Relaxed point defects in SiC (P3m1)

Each is one defect in a periodic cell, named by the atoms that it adds and removes. Nearby atoms may have rearranged, and its site needn't be the most stable one. Unless it was free, the lattice is the bulk crystal's, which may come from another functional.

One interstitial Cu atom (C190CuSi190, charge +1), relaxed in r2SCAN:
381
Lattice="-10.7732 -7.997 0 1.539 -13.3283 0 -4.6171 2.6657 25.182" pbc="T T T"
Si -7.697 -18.66 0
Si -9.234 -15.995 0.001
Si -6.157 -15.995 0.001
Si -3.079 -15.995 0.001
Si -7.696 -13.329 0.001
Si -4.619 -13.33 0.001
Si -1.539 -13.33 0.001
Si -9.235 -10.663 0
Si -6.158 -10.663 -0.001
Si -3.079 -10.664 0
Si -0.001 -10.664 -0.001
Si -7.698 -7.997 0
Si -4.619 -7.997 -0.001
Si -1.54 -7.998 0
Si -6.158 -5.331 0
Si -3.079 -5.332 -0.001
Si 0 -5.331 0.001
Si -1.54 -2.666 0
Si -0.001 -0.001 0
C -7.696 -18.66 1.885
C -9.235 -15.994 1.886
C -6.157 -15.994 1.885
C -3.079 -15.994 1.886
C -7.696 -13.329 1.885
C -4.618 -13.329 1.886
C -1.54 -13.329 1.886
C -9.235 -10.663 1.885
C -6.157 -10.663 1.884
C -3.079 -10.663 1.884
C -0.002 -10.663 1.884
C -10.774 -7.998 1.885
C -7.697 -7.997 1.885
C -4.618 -7.997 1.884
C -1.54 -7.997 1.885
C -6.157 -5.332 1.885
C -3.079 -5.332 1.884
C -0.001 -5.332 1.886
C -1.54 -2.666 1.885
Si -9.235 -19.548 2.514
Si -7.696 -16.883 2.515
Si -4.618 -16.883 2.515
Si -9.235 -14.217 2.516
Si -6.157 -14.217 2.516
Si -3.079 -14.217 2.516
Si -10.774 -11.551 2.516
Si -7.696 -11.551 2.515
Si -4.618 -11.552 2.515
Si -1.54 -11.552 2.515
Si -9.235 -8.885 2.515
Si -6.157 -8.885 2.514
Si -3.079 -8.886 2.515
Si -0.001 -8.886 2.515
Si -7.696 -6.22 2.514
Si -4.618 -6.22 2.515
Si -1.539 -6.22 2.516
Si -3.079 -3.555 2.515
Si -1.539 -0.889 2.516
C -9.235 -19.548 4.407
C -7.696 -16.882 4.407
C -9.235 -14.217 4.408
C -6.156 -14.217 4.408
C -3.078 -14.217 4.408
C -10.774 -11.551 4.408
C -7.695 -11.551 4.407
C -4.617 -11.551 4.407
C -1.54 -11.551 4.407
C -9.235 -8.886 4.407
C -6.156 -8.886 4.407
C -3.078 -8.886 4.407
C -0.001 -8.885 4.407
C -7.696 -6.22 4.407
C -4.617 -6.22 4.407
C -1.539 -6.22 4.408
C -6.156 -3.554 4.408
C -3.078 -3.554 4.407
C -1.539 -0.888 4.408
Si -7.696 -18.66 5.028
Si -9.235 -15.994 5.03
Si -6.156 -15.994 5.029
Si -10.774 -13.328 5.03
Si -7.695 -13.328 5.03
Si -4.617 -13.328 5.03
Si -1.539 -13.328 5.03
Si -9.234 -10.663 5.03
Si -6.156 -10.663 5.029
Si -3.079 -10.663 5.03
Si -0.001 -10.662 5.03
Si -10.773 -7.997 5.029
Si -7.695 -7.997 5.028
Si -4.618 -7.997 5.029
Si -1.54 -7.997 5.03
Si -6.156 -5.332 5.028
Si -3.078 -5.331 5.03
Si -4.617 -2.666 5.03
Si -1.539 -2.666 5.03
C -9.234 -15.993 6.918
C -6.155 -15.993 6.917
C -10.772 -13.328 6.918
C -7.694 -13.328 6.918
C -4.616 -13.328 6.918
C -1.538 -13.327 6.918
C -9.233 -10.663 6.917
C -6.155 -10.663 6.917
C -3.077 -10.662 6.918
C 0 -10.661 6.917
C -10.773 -7.997 6.917
C -7.694 -7.997 6.916
C -4.616 -7.997 6.917
C -1.538 -7.996 6.918
C -9.234 -5.33 6.916
C -6.154 -5.33 6.916
C -3.076 -5.331 6.917
C -4.615 -2.664 6.918
C -1.538 -2.665 6.918
Si -9.234 -17.77 7.544
Si -10.773 -15.105 7.546
Si -7.695 -15.105 7.545
Si -4.616 -15.105 7.545
Si -9.233 -12.44 7.546
Si -6.155 -12.44 7.546
Si -3.077 -12.439 7.547
Si 0 -12.439 7.545
Si -10.772 -9.774 7.545
Si -7.694 -9.775 7.543
Si -4.617 -9.774 7.545
Si -1.539 -9.773 7.546
Si -9.234 -7.108 7.542
Si -6.155 -7.108 7.542
Si -3.077 -7.108 7.545
Si -7.694 -4.442 7.542
Si -4.615 -4.442 7.544
Si -1.538 -4.442 7.546
Si -3.076 -1.776 7.546
C -9.235 -17.768 9.439
C -10.773 -15.103 9.442
C -7.694 -15.103 9.441
C -4.614 -15.103 9.441
C -9.232 -12.44 9.441
C -6.154 -12.44 9.441
C -3.076 -12.438 9.443
C -10.772 -9.774 9.44
C -7.694 -9.776 9.439
C -4.615 -9.774 9.441
C -1.539 -9.772 9.442
C -12.312 -7.106 9.441
C -9.233 -7.108 9.439
C -6.153 -7.108 9.439
C -3.075 -7.107 9.441
C -7.693 -4.44 9.438
C -4.613 -4.44 9.439
C -1.536 -4.441 9.441
C -3.075 -1.775 9.442
Si -10.774 -18.657 10.059
Si -9.234 -15.99 10.059
Si -6.154 -15.99 10.056
Si -10.771 -13.326 10.063
Si -7.693 -13.327 10.063
Si -4.615 -13.327 10.063
Si -9.233 -10.663 10.059
Si -6.154 -10.664 10.059
Si -3.076 -10.661 10.063
Si -10.773 -7.996 10.056
Si -7.693 -7.999 10.052
Si -4.613 -7.997 10.056
Si -1.537 -7.995 10.063
Si -9.235 -5.328 10.052
Si -6.151 -5.328 10.052
Si -3.073 -5.329 10.059
Si -4.613 -2.662 10.059
Si -1.537 -2.664 10.063
Si -3.076 0.002 10.063
C -6.155 -15.987 11.947
C -10.777 -7.998 11.947
C -7.694 -8.001 11.945
C -4.612 -7.998 11.947
C -9.237 -5.327 11.945
C -6.151 -5.327 11.945
C -10.776 -18.657 11.95
C -9.236 -15.988 11.95
C -10.773 -13.327 11.954
C -7.695 -13.325 11.955
C -4.615 -13.327 11.955
C -12.313 -10.662 11.955
C -9.235 -10.665 11.951
C -6.154 -10.665 11.95
C -3.077 -10.662 11.955
C -1.536 -7.996 11.955
C -3.073 -5.33 11.951
C -4.613 -2.662 11.95
C -3.077 0.002 11.955
Si -7.694 -6.218 12.54
Si -10.771 -16.88 12.583
Si -7.695 -16.87 12.564
Si -9.234 -14.212 12.583
Si -6.155 -14.211 12.581
Si -10.775 -11.551 12.583
Si -4.615 -11.552 12.583
Si -7.694 -11.549 12.582
Si -1.539 -11.55 12.584
Si -12.315 -8.886 12.581
Si -9.241 -8.89 12.564
Si -6.147 -8.89 12.564
Si -3.073 -8.886 12.581
Si -10.781 -6.222 12.564
Si -4.607 -6.222 12.564
Si -1.535 -6.219 12.583
Si -3.077 -3.553 12.583
Si -6.154 -3.542 12.565
Si -4.615 -0.885 12.584
C -7.693 -6.217 14.405
C -10.776 -16.88 14.482
C -12.307 -14.218 14.481
C -9.237 -14.21 14.481
C -6.155 -14.213 14.48
C -10.778 -11.555 14.481
C -7.696 -11.554 14.482
C -4.616 -11.558 14.481
C -1.546 -11.549 14.481
C -12.315 -8.885 14.48
C -9.255 -8.905 14.466
C -6.135 -8.908 14.466
C -3.077 -8.889 14.48
C -10.802 -6.226 14.466
C -4.59 -6.228 14.466
C -3.076 -3.553 14.482
C -9.242 -3.524 14.466
C -6.148 -3.526 14.466
C -4.612 -0.884 14.481
Si -7.694 -8.095 15.033
Si -9.318 -5.28 15.033
Si -6.075 -5.283 15.033
Si -10.794 -18.654 15.108
Si -12.314 -15.993 15.108
Si -9.248 -15.977 15.108
Si -10.774 -13.328 15.108
Si -7.696 -13.33 15.107
Si -4.613 -13.331 15.107
Si -12.312 -10.662 15.107
Si -9.242 -10.682 15.108
Si -6.151 -10.683 15.108
Si -3.083 -10.666 15.107
Si -10.783 -8.001 15.102
Si -4.608 -8.003 15.102
Si -3.06 -5.328 15.108
Si -7.695 -2.654 15.102
Si -4.604 -2.651 15.108
Si -3.079 0.005 15.107
Cu -7.704 -6.227 16.382
C -12.311 -15.993 16.998
C -9.243 -15.985 16.998
C -10.774 -13.329 16.998
C -7.699 -13.328 16.998
C -4.614 -13.329 16.997
C -12.313 -10.667 16.998
C -9.24 -10.675 16.999
C -6.155 -10.678 16.999
C -3.08 -10.667 16.997
C -7.693 -8.079 17.027
C -10.802 -8.012 16.994
C -4.592 -8.015 16.994
C -12.327 -5.326 16.999
C -9.302 -5.287 17.026
C -6.091 -5.294 17.023
C -3.069 -5.331 16.998
C -4.607 -2.657 16.999
C -7.694 -2.634 16.994
C -3.081 0.003 16.997
Si -12.325 -17.768 17.628
Si -10.779 -15.101 17.629
Si -7.708 -15.095 17.629
Si -6.155 -12.452 17.628
Si -12.307 -12.44 17.63
Si -9.238 -12.448 17.63
Si -3.079 -12.441 17.626
Si -10.779 -9.791 17.63
Si -7.697 -9.819 17.641
Si -4.615 -9.795 17.629
Si -12.331 -7.102 17.629
Si -3.064 -7.106 17.629
Si -10.812 -4.421 17.641
Si -4.583 -4.424 17.641
Si -6.143 -1.766 17.629
Si -3.071 -1.77 17.628
Si -9.323 -7.16 17.701
Si -6.072 -7.161 17.698
Si -7.697 -4.344 17.698
C -12.32 -17.77 19.515
C -10.778 -15.104 19.516
C -7.699 -15.107 19.515
C -12.31 -12.439 19.516
C -9.236 -12.445 19.516
C -6.157 -12.448 19.515
C -13.847 -9.771 19.515
C -10.773 -9.778 19.515
C -7.697 -9.788 19.523
C -4.621 -9.78 19.515
C -12.316 -7.105 19.515
C -9.243 -7.114 19.548
C -6.15 -7.115 19.547
C -3.079 -7.107 19.515
C -10.785 -4.438 19.523
C -7.696 -4.435 19.546
C -4.608 -4.438 19.523
C -6.152 -1.778 19.515
C -4.618 0.887 19.513
Si -10.786 -16.879 20.156
Si -12.313 -14.215 20.153
Si -9.239 -14.22 20.153
Si -10.772 -11.556 20.154
Si -7.696 -11.565 20.157
Si -4.619 -11.559 20.151
Si -12.31 -8.884 20.151
Si -9.235 -8.903 20.165
Si -6.158 -8.903 20.164
Si -3.084 -8.886 20.151
Si -13.857 -6.218 20.151
Si -10.788 -6.213 20.164
Si -7.696 -6.221 20.16
Si -4.607 -6.214 20.164
Si -9.249 -3.549 20.164
Si -6.144 -3.548 20.164
Si -3.07 -3.549 20.156
Si -7.695 -0.895 20.151
Si -4.613 -0.888 20.151
C -10.778 -16.882 22.045
C -12.314 -14.216 22.043
C -9.236 -14.219 22.043
C -10.773 -11.553 22.044
C -7.695 -11.557 22.045
C -4.619 -11.554 22.041
C -13.849 -11.549 22.045
C -12.311 -8.885 22.041
C -9.234 -8.891 22.048
C -6.158 -8.891 22.047
C -3.082 -8.886 22.041
C -13.854 -6.22 22.041
C -10.778 -6.218 22.047
C -7.696 -6.221 22.043
C -4.615 -6.218 22.047
C -9.239 -3.554 22.047
C -6.153 -3.554 22.047
C -7.695 -0.893 22.041
C -4.616 -0.889 22.041
Si -12.316 -17.771 22.671
Si -10.776 -15.105 22.671
Si -12.312 -12.44 22.672
Si -9.235 -12.443 22.672
Si -6.156 -12.444 22.671
Si -13.85 -9.772 22.671
Si -10.775 -9.776 22.672
Si -7.696 -9.781 22.676
Si -4.617 -9.778 22.672
Si -12.316 -7.108 22.672
Si -9.237 -7.11 22.671
Si -6.155 -7.111 22.671
Si -3.077 -7.109 22.672
Si -10.779 -4.441 22.675
Si -7.696 -4.441 22.671
Si -4.614 -4.441 22.676
Si -9.236 -1.776 22.672
Si -6.155 -1.776 22.672
Si -4.618 0.888 22.67
C -13.852 -15.106 24.555
C -10.775 -15.106 24.555
C -12.313 -12.44 24.556
C -9.235 -12.441 24.556
C -6.157 -12.442 24.555
C -13.852 -9.774 24.555
C -10.775 -9.775 24.555
C -7.696 -9.777 24.557
C -4.619 -9.776 24.555
C -12.314 -7.109 24.555
C -9.235 -7.109 24.553
C -6.158 -7.109 24.553
C -13.853 -4.444 24.554
C -10.776 -4.443 24.556
C -7.696 -4.444 24.553
C -4.617 -4.443 24.557
C -9.235 -1.778 24.555
C -6.157 -1.778 24.555
C -4.619 0.887 24.555

One interstitial Cu atom (C190CuSi190, atomic moments summing to 0.2 μB), relaxed in r2SCAN:
381
Lattice="-10.7732 -7.997 0 1.539 -13.3283 0 -4.6171 2.6657 25.182" pbc="T T T"
Si -7.688 -18.674 0.001
Si -9.22 -16.011 0.002
Si -6.159 -16.004 0
Si -3.083 -15.995 0.003
Si -4.635 -13.351 0.001
Si -1.531 -13.352 0.002
Si -7.707 -13.346 0.001
Si -9.244 -10.674 0.004
Si -6.196 -10.695 0.013
Si 0.033 -10.695 0.015
Si -7.715 -8.011 0.002
Si -6.162 -5.322 0.003
Si -3.08 -5.297 0.014
Si 0.001 -5.326 0.002
Si -1.539 -2.671 0.003
Si 0.002 -0.015 0.002
Si -3.081 -10.774 0.07
Si -4.705 -7.956 0.07
Si -1.456 -7.957 0.074
C -7.691 -18.674 1.889
C -9.233 -16.009 1.889
C -6.157 -16.006 1.887
C -3.08 -15.998 1.89
C -7.702 -13.344 1.889
C -4.623 -13.341 1.888
C -1.538 -13.34 1.89
C -9.239 -10.676 1.89
C -6.168 -10.68 1.896
C -3.081 -10.684 1.919
C 0.008 -10.68 1.897
C -10.772 -8.01 1.89
C -7.698 -8.01 1.889
C -4.627 -8.004 1.919
C -1.533 -8.004 1.922
C -6.156 -5.338 1.889
C -3.08 -5.33 1.897
C -0.003 -5.34 1.889
C -1.541 -2.674 1.89
Si -9.225 -19.564 2.525
Si -7.691 -16.896 2.52
Si -4.617 -16.888 2.521
Si -9.237 -14.231 2.521
Si -6.161 -14.231 2.52
Si -3.08 -14.224 2.522
Si -10.776 -11.559 2.523
Si -7.706 -11.569 2.525
Si -4.631 -11.57 2.533
Si -1.527 -11.569 2.533
Si -9.236 -8.9 2.523
Si -6.17 -8.905 2.533
Si -3.079 -8.898 2.529
Si 0.013 -8.905 2.533
Si -7.692 -6.232 2.521
Si -4.618 -6.215 2.533
Si -1.54 -6.215 2.534
Si -3.08 -3.554 2.526
Si -1.536 -0.899 2.523
C -9.228 -19.562 4.418
C -7.691 -16.896 4.415
C -9.233 -14.231 4.415
C -6.155 -14.229 4.414
C -3.076 -14.225 4.415
C -10.772 -11.563 4.417
C -7.695 -11.566 4.418
C -4.618 -11.565 4.42
C -1.533 -11.564 4.42
C -9.231 -8.899 4.417
C -6.156 -8.9 4.42
C -3.076 -8.898 4.416
C 0.006 -8.9 4.42
C -7.69 -6.233 4.415
C -4.613 -6.228 4.42
C -1.537 -6.228 4.421
C -6.153 -3.564 4.415
C -3.076 -3.562 4.419
C -1.535 -0.899 4.417
Si -7.69 -18.672 5.04
Si -9.229 -16.007 5.041
Si -6.154 -16.005 5.04
Si -10.77 -13.338 5.042
Si -7.695 -13.342 5.04
Si -4.617 -13.342 5.042
Si -1.536 -13.341 5.042
Si -9.233 -10.675 5.041
Si -6.158 -10.677 5.044
Si -3.076 -10.677 5.041
Si 0.007 -10.677 5.045
Si -10.769 -8.009 5.041
Si -7.694 -8.009 5.041
Si -4.617 -8.007 5.041
Si -1.535 -8.008 5.041
Si -6.154 -5.339 5.041
Si -3.076 -5.338 5.045
Si -4.615 -2.674 5.041
Si -1.536 -2.675 5.042
C -9.232 -16.003 6.927
C -6.155 -16.003 6.927
C -10.772 -13.337 6.927
C -7.694 -13.338 6.927
C -4.616 -13.338 6.928
C -1.538 -13.338 6.928
C -9.233 -10.672 6.928
C -6.155 -10.672 6.929
C -3.076 -10.672 6.926
C 0.002 -10.672 6.929
C -10.771 -8.006 6.928
C -7.694 -8.006 6.927
C -4.615 -8.006 6.926
C -1.537 -8.006 6.926
C -9.232 -5.34 6.927
C -6.155 -5.34 6.927
C -3.076 -5.339 6.93
C -4.616 -2.674 6.927
C -1.538 -2.674 6.928
Si -9.232 -17.78 7.558
Si -10.771 -15.114 7.558
Si -7.694 -15.115 7.558
Si -4.616 -15.114 7.558
Si -9.233 -12.449 7.558
Si -6.156 -12.45 7.559
Si -3.077 -12.449 7.558
Si 0.002 -12.45 7.559
Si -10.772 -9.783 7.559
Si -7.694 -9.783 7.559
Si -4.616 -9.783 7.557
Si -1.538 -9.783 7.558
Si -9.232 -7.117 7.558
Si -6.155 -7.117 7.557
Si -3.077 -7.117 7.558
Si -7.694 -4.452 7.557
Si -4.616 -4.451 7.559
Si -1.537 -4.451 7.559
Si -3.077 -1.786 7.559
C -10.772 -15.113 9.45
C -4.616 -9.782 9.449
C -1.538 -9.782 9.45
C -6.155 -7.116 9.449
C -3.077 -7.116 9.45
C -7.694 -4.45 9.45
C -9.233 -17.779 9.45
C -7.694 -15.113 9.45
C -4.616 -15.113 9.451
C -9.233 -12.447 9.451
C -6.155 -12.448 9.451
C -3.077 -12.447 9.45
C -10.772 -9.782 9.451
C -7.694 -9.782 9.451
C -12.311 -7.116 9.451
C -9.233 -7.116 9.45
C -4.616 -4.45 9.451
C -1.538 -4.45 9.451
C -3.077 -1.785 9.451
Si -10.772 -18.667 10.074
Si -9.233 -16.001 10.073
Si -6.155 -16.001 10.074
Si -10.772 -13.336 10.074
Si -7.694 -13.336 10.074
Si -4.616 -13.336 10.074
Si -9.233 -10.67 10.074
Si -6.155 -10.67 10.073
Si -3.077 -10.67 10.074
Si -10.772 -8.005 10.074
Si -7.694 -8.005 10.073
Si -4.616 -8.005 10.073
Si -1.538 -8.005 10.074
Si -9.233 -5.339 10.073
Si -6.155 -5.339 10.073
Si -3.077 -5.339 10.074
Si -4.616 -2.673 10.074
Si -1.538 -2.673 10.075
Si -3.077 -0.008 10.074
C -10.773 -18.668 11.96
C -9.234 -16.002 11.96
C -6.156 -16.002 11.96
C -10.773 -13.337 11.96
C -7.695 -13.337 11.96
C -4.617 -13.337 11.96
C -12.312 -10.671 11.961
C -9.234 -10.671 11.96
C -6.156 -10.671 11.96
C -3.078 -10.671 11.96
C -10.773 -8.006 11.96
C -7.695 -8.006 11.959
C -4.616 -8.006 11.96
C -1.539 -8.005 11.96
C -9.234 -5.34 11.959
C -6.156 -5.34 11.959
C -3.078 -5.34 11.96
C -4.617 -2.674 11.96
C -3.078 -0.009 11.96
Si -10.773 -16.891 12.591
Si -7.695 -16.891 12.59
Si -9.234 -14.225 12.591
Si -6.156 -14.225 12.591
Si -10.773 -11.56 12.591
Si -7.695 -11.56 12.59
Si -4.617 -11.56 12.591
Si -1.539 -11.56 12.591
Si -12.312 -8.895 12.591
Si -9.234 -8.894 12.59
Si -6.156 -8.894 12.59
Si -3.077 -8.894 12.591
Si -10.773 -6.228 12.59
Si -7.695 -6.229 12.589
Si -4.617 -6.229 12.59
Si -1.538 -6.229 12.591
Si -6.156 -3.563 12.59
Si -3.078 -3.563 12.591
Si -4.617 -0.897 12.591
C -10.774 -16.894 14.483
C -12.313 -14.229 14.484
C -9.235 -14.228 14.483
C -6.157 -14.228 14.483
C -10.774 -11.563 14.484
C -7.696 -11.563 14.483
C -4.617 -11.563 14.483
C -1.54 -11.563 14.483
C -12.314 -8.898 14.483
C -9.235 -8.898 14.483
C -6.157 -8.898 14.483
C -3.078 -8.898 14.483
C -10.775 -6.231 14.483
C -7.696 -6.232 14.481
C -4.618 -6.232 14.483
C -9.235 -3.565 14.482
C -6.157 -3.566 14.482
C -3.079 -3.566 14.483
C -4.618 -0.9 14.483
Si -10.775 -18.672 15.107
Si -12.313 -16.006 15.108
Si -9.236 -16.006 15.106
Si -10.774 -13.34 15.109
Si -7.696 -13.34 15.107
Si -4.618 -13.34 15.107
Si -12.314 -10.675 15.108
Si -9.236 -10.675 15.107
Si -6.157 -10.675 15.106
Si -3.079 -10.675 15.107
Si -10.775 -8.009 15.105
Si -7.696 -8.009 15.105
Si -4.618 -8.01 15.105
Si -9.235 -5.343 15.104
Si -6.158 -5.344 15.104
Si -3.079 -5.344 15.107
Si -7.696 -2.677 15.105
Si -4.618 -2.677 15.106
Si -3.08 -0.012 15.107
C -12.313 -16.007 16.995
C -9.237 -16.005 16.994
C -10.776 -13.341 16.996
C -7.698 -13.34 16.994
C -4.619 -13.34 16.994
C -12.316 -10.677 16.995
C -9.238 -10.677 16.994
C -6.157 -10.677 16.994
C -3.079 -10.677 16.995
C -10.778 -8.012 16.992
C -7.697 -8.012 16.993
C -4.617 -8.012 16.992
C -12.316 -5.344 16.994
C -9.238 -5.344 16.993
C -6.158 -5.344 16.992
C -3.079 -5.345 16.994
C -7.698 -2.676 16.992
C -4.619 -2.677 16.994
C -3.081 -0.014 16.995
Si -12.315 -17.784 17.621
Si -10.776 -15.118 17.621
Si -7.698 -15.117 17.617
Si -12.315 -12.454 17.621
Si -9.237 -12.454 17.621
Si -6.159 -12.454 17.62
Si -3.08 -12.454 17.62
Si -10.778 -9.79 17.617
Si -7.698 -9.791 17.614
Si -4.618 -9.79 17.617
Si -12.317 -7.123 17.617
Si -9.24 -7.124 17.61
Si -6.155 -7.124 17.61
Si -3.079 -7.123 17.618
Si -10.778 -4.455 17.614
Si -7.698 -4.452 17.61
Si -4.618 -4.455 17.614
Si -6.158 -1.788 17.617
Si -3.081 -1.79 17.62
C -12.316 -17.784 19.511
C -10.776 -15.117 19.511
C -7.699 -15.115 19.506
C -12.316 -12.454 19.51
C -9.239 -12.453 19.51
C -6.158 -12.455 19.51
C -13.854 -9.786 19.51
C -10.78 -9.79 19.506
C -7.699 -9.793 19.504
C -4.616 -9.792 19.507
C -12.319 -7.123 19.506
C -9.242 -7.125 19.501
C -6.155 -7.126 19.501
C -3.078 -7.123 19.507
C -10.78 -4.453 19.504
C -7.698 -4.451 19.501
C -4.617 -4.454 19.504
C -6.158 -1.787 19.506
C -4.619 0.875 19.51
Si -10.781 -16.893 20.14
Si -12.315 -14.23 20.142
Si -9.239 -14.228 20.141
Si -10.779 -11.567 20.142
Si -7.699 -11.57 20.139
Si -4.62 -11.569 20.141
Si -12.317 -8.898 20.14
Si -9.241 -8.91 20.122
Si -6.158 -8.91 20.122
Si -3.082 -8.899 20.14
Si -13.858 -6.232 20.141
Si -10.787 -6.229 20.122
Si -7.699 -6.234 20.098
Si -4.612 -6.23 20.123
Si -9.246 -3.561 20.122
Si -6.153 -3.561 20.122
Si -3.079 -3.565 20.14
Si -7.699 -0.902 20.14
Si -4.62 -0.9 20.141
C -10.782 -16.887 22.036
C -12.315 -14.227 22.037
C -9.243 -14.218 22.037
C -13.858 -11.559 22.036
C -10.787 -11.563 22.037
C -7.705 -11.562 22.035
C -4.623 -11.566 22.037
C -12.323 -8.894 22.037
C -9.251 -8.922 22.021
C -6.157 -8.924 22.021
C -3.085 -8.895 22.038
C -13.865 -6.226 22.037
C -10.808 -6.22 22.021
C -7.707 -6.23 21.957
C -4.599 -6.222 22.022
C -9.264 -3.541 22.021
C -6.144 -3.543 22.021
C -7.703 -0.895 22.038
C -4.622 -0.892 22.037
Si -9.325 -7.166 22.592
Si -6.081 -7.169 22.591
Si -7.704 -4.35 22.592
Si -12.317 -17.78 22.666
Si -10.776 -15.11 22.666
Si -12.32 -12.452 22.666
Si -9.246 -12.445 22.666
Si -6.162 -12.447 22.666
Si -13.86 -9.783 22.665
Si -10.795 -9.797 22.667
Si -7.704 -9.793 22.661
Si -4.612 -9.799 22.667
Si -12.338 -7.119 22.667
Si -3.066 -7.121 22.667
Si -10.79 -4.446 22.661
Si -4.615 -4.447 22.66
Si -9.247 -1.766 22.667
Si -6.156 -1.767 22.667
Si -4.624 0.88 22.667
Cu -7.694 -6.222 23.929
C -4.594 -4.44 24.55
C -13.843 -15.121 24.555
C -10.776 -15.112 24.553
C -12.313 -12.454 24.553
C -9.241 -12.452 24.553
C -6.157 -12.453 24.553
C -13.856 -9.782 24.553
C -10.788 -9.795 24.555
C -7.7 -9.818 24.551
C -4.614 -9.794 24.554
C -9.303 -7.16 24.578
C -6.096 -7.163 24.583
C -12.327 -7.121 24.555
C -13.858 -4.455 24.553
C -10.804 -4.436 24.551
C -7.7 -4.372 24.583
C -9.24 -1.774 24.555
C -6.155 -1.777 24.554
C -4.622 0.878 24.554

One interstitial Na atom (C90NaSi90, charge +1), loosely relaxed in r2SCAN:
181
Lattice="9.2341 0 0 4.6171 7.997 0 0 0 25.182" pbc="T T T"
Si 4.616 2.665 0.006
Si 7.694 2.665 0.006
Si 10.772 2.665 0.006
Si 6.155 5.33 0.005
Si 9.233 5.331 0.005
Si 12.311 5.331 0.005
Si 4.616 7.996 0.005
Si 7.694 7.996 0.005
Si 10.772 7.996 0.005
C 0.001 0.001 1.891
C 3.079 0.001 1.891
C 6.157 0.001 1.892
C 1.54 2.667 1.892
C 4.617 2.666 1.892
C 7.696 2.666 1.892
C 3.079 5.333 1.891
C 6.157 5.332 1.891
C 9.235 5.332 1.892
Si 3.08 1.78 2.517
Si 6.159 1.78 2.518
Si 9.237 1.78 2.517
Si 4.62 4.446 2.516
Si 7.698 4.446 2.517
Si 10.776 4.446 2.517
Si 6.159 7.112 2.516
Si 9.237 7.111 2.517
Si 12.315 7.111 2.517
C 3.082 1.781 4.412
C 6.161 1.781 4.413
C 9.24 1.781 4.412
C 4.622 4.447 4.412
C 7.7 4.447 4.412
C 10.778 4.447 4.413
C 6.161 7.114 4.411
C 9.239 7.113 4.413
C 12.317 7.113 4.413
Si 0.003 0.002 5.028
Si 3.079 0.002 5.028
Si 6.158 0.001 5.028
Si 1.541 2.667 5.028
Si 4.617 2.666 5.025
Si 7.699 2.666 5.025
Si 3.079 5.333 5.028
Si 6.158 5.335 5.024
Si 9.236 5.333 5.028
C 0.002 0.001 6.921
C 3.079 0.001 6.921
C 6.158 -0.001 6.922
C 1.541 2.666 6.922
C 4.616 2.665 6.916
C 7.699 2.665 6.916
C 3.079 5.333 6.921
C 6.157 5.334 6.915
C 9.236 5.333 6.921
Si 1.538 0.887 7.543
Si 4.617 0.886 7.539
Si 7.694 0.886 7.539
Si 3.076 3.554 7.539
Si 6.155 3.553 7.519
Si 9.234 3.554 7.539
Si 4.615 6.219 7.539
Si 7.695 6.219 7.539
Si 10.772 6.218 7.546
C 1.537 0.886 9.447
C 4.617 0.887 9.443
C 7.69 0.887 9.443
C 3.078 3.552 9.443
C 6.153 3.551 9.406
C 9.229 3.553 9.443
C 4.615 6.215 9.443
C 7.692 6.214 9.443
C 10.77 6.217 9.451
Si 4.629 2.672 10.023
Si 7.683 2.673 10.023
Si 6.156 5.316 10.023
Si 6.157 -0.001 10.064
Si 10.773 2.668 10.054
Si 3.079 5.331 10.063
Si 9.234 5.331 10.064
Si 4.616 7.996 10.054
Si 7.698 7.995 10.053
C 4.67 2.696 11.917
C 7.642 2.698 11.916
C 6.158 5.27 11.917
C 6.158 0.005 11.963
C 10.774 2.675 11.957
C 3.084 5.33 11.963
C 9.231 5.33 11.964
C 7.704 7.992 11.956
C 13.846 7.995 11.958
Si 3.205 1.851 12.511
Si 9.112 1.856 12.512
Si 6.162 6.965 12.513
Si 6.16 1.778 12.595
Si 4.62 4.446 12.595
Si 7.701 4.446 12.597
Si 10.778 4.455 12.598
Si 9.246 7.108 12.598
Si 12.31 7.108 12.599
Na 1.541 0.889 13.53
C 3.131 1.809 14.508
C 6.161 1.785 14.491
C 9.189 1.813 14.51
C 4.625 4.445 14.49
C 7.698 4.445 14.491
C 10.779 4.464 14.497
C 6.164 7.05 14.512
C 9.255 7.104 14.496
C 12.304 7.105 14.497
Si 6.16 0.004 15.13
Si 4.64 2.679 15.147
Si 7.677 2.679 15.148
Si 3.083 5.332 15.131
Si 6.158 5.308 15.149
Si 9.236 5.332 15.131
Si 10.774 2.732 15.178
Si 7.753 7.965 15.177
Si 13.8 7.967 15.179
C 6.158 0.003 17.014
C 4.624 2.67 17.026
C 7.69 2.671 17.026
C 10.775 2.672 17.035
C 3.082 5.331 17.014
C 6.158 5.324 17.027
C 9.234 5.331 17.014
C 7.702 7.995 17.035
C 13.849 7.996 17.036
Si 10.773 6.219 17.647
Si 1.539 0.887 17.655
Si 4.623 0.891 17.659
Si 7.687 0.892 17.659
Si 3.084 3.557 17.659
Si 6.155 3.552 17.669
Si 9.226 3.557 17.659
Si 4.616 6.211 17.659
Si 7.694 6.21 17.659
C 1.537 0.886 19.531
C 4.616 0.886 19.535
C 7.691 0.887 19.535
C 3.077 3.553 19.535
C 6.153 3.551 19.542
C 9.231 3.553 19.535
C 4.614 6.215 19.535
C 7.693 6.215 19.535
C 10.771 6.217 19.527
Si 3.074 1.773 20.168
Si 6.151 1.773 20.173
Si 9.229 1.773 20.168
Si 4.613 4.438 20.174
Si 7.69 4.438 20.173
Si 10.769 4.439 20.167
Si 6.152 7.103 20.168
Si 9.231 7.103 20.167
Si 12.307 7.103 20.167
C 3.071 1.77 22.055
C 6.149 1.77 22.058
C 9.227 1.77 22.055
C 4.609 4.436 22.058
C 7.688 4.436 22.057
C 10.766 4.436 22.054
C 6.149 7.102 22.054
C 9.227 7.102 22.054
C 12.305 7.102 22.054
Si 1.534 0.884 22.681
Si 4.612 0.884 22.681
Si 7.691 0.884 22.681
Si 3.073 3.55 22.681
Si 6.152 3.55 22.682
Si 9.23 3.55 22.681
Si 4.612 6.216 22.681
Si 7.691 6.216 22.68
Si 10.769 6.216 22.68
C 1.535 0.886 24.564
C 4.613 0.886 24.564
C 7.691 0.885 24.564
C 3.074 3.551 24.564
C 6.152 3.551 24.565
C 9.23 3.551 24.564
C 4.613 6.217 24.564
C 7.691 6.217 24.563
C 10.769 6.217 24.563
